Relaxed crystal structures

Li3AgCl4 (Pmn21), relaxed in r2SCAN:
{"group": "Pmn2_1", "cell": {"a": 7.956, "b": 6.863, "c": 6.401}, "sites": [["Li", "2a", 0, 0.1737, 0], ["Li", "4b", 0.2488, 0.6654, 0.0018], ["Ag", "2a", 0, 0.8348, 0.4991], ["Cl", "2a", 0, 0.1927, 0.6309], ["Cl", "2a", 0, 0.8396, 0.0925], ["Cl", "4b", 0.2341, 0.3435, 0.1326]]}

LiCdCl3 (P21/m), relaxed in r2SCAN:
{"group": "P2_1/m", "cell": {"a": 6.627, "b": 3.904, "c": 9.245, "beta": 93.75}, "sites": [["Li", "2e", 0.121, 0.25, 0.3959], ["Cd", "2e", 0.4069, 0.25, 0.8267], ["Cl", "2e", 0.0693, 0.25, 0.6561], ["Cl", "2e", 0.453, 0.25, 0.3275], ["Cl", "2e", 0.7325, 0.25, 0.0119]]}

LiCdCl3 (C2/m), relaxed in r2SCAN:
{"group": "C2/m", "cell": {"a": 6.477, "b": 11.51, "c": 6.438, "beta": 109.39}, "sites": [["Cd", "4g", 0, 0.1612, 0], ["Li", "4h", 0, 0.6646, 0.5], ["Cl", "4i", 0.2512, 0, 0.248], ["Cl", "8j", 0.2549, 0.3169, 0.2569]]}

Li3TlCl6 (C2/m), relaxed in r2SCAN:
{"group": "C2/m", "cell": {"a": 6.485, "b": 11.15, "c": 6.494, "beta": 110.66}, "sites": [["Tl", "2a", 0, 0, 0], ["Li", "4h", 0, 0.157, 0.5], ["Li", "2d", 0, 0.5, 0.5], ["Cl", "4i", 0.2369, 0, 0.7528], ["Cl", "8j", 0.2461, 0.1589, 0.2751]]}

LiPbCl3 (R3c), relaxed in r2SCAN:
{"group": "R3c", "cell": {"a": 6.936, "c": 17.732}, "sites": [["Li", "6a", 0, 0, 0], ["Pb", "6a", 0, 0, 0.2074], ["Cl", "18b", 0.0094, 0.4101, 0.2625]]}

LiPbCl3 (Cmcm), relaxed in r2SCAN:
{"group": "Cmcm", "cell": {"a": 3.979, "b": 12.391, "c": 9.17}, "sites": [["Li", "4a", 0, 0, 0], ["Pb", "4c", 0, 0.2601, 0.25], ["Cl", "4c", 0, 0.9287, 0.25], ["Cl", "8f", 0, 0.6384, 0.0562]]}
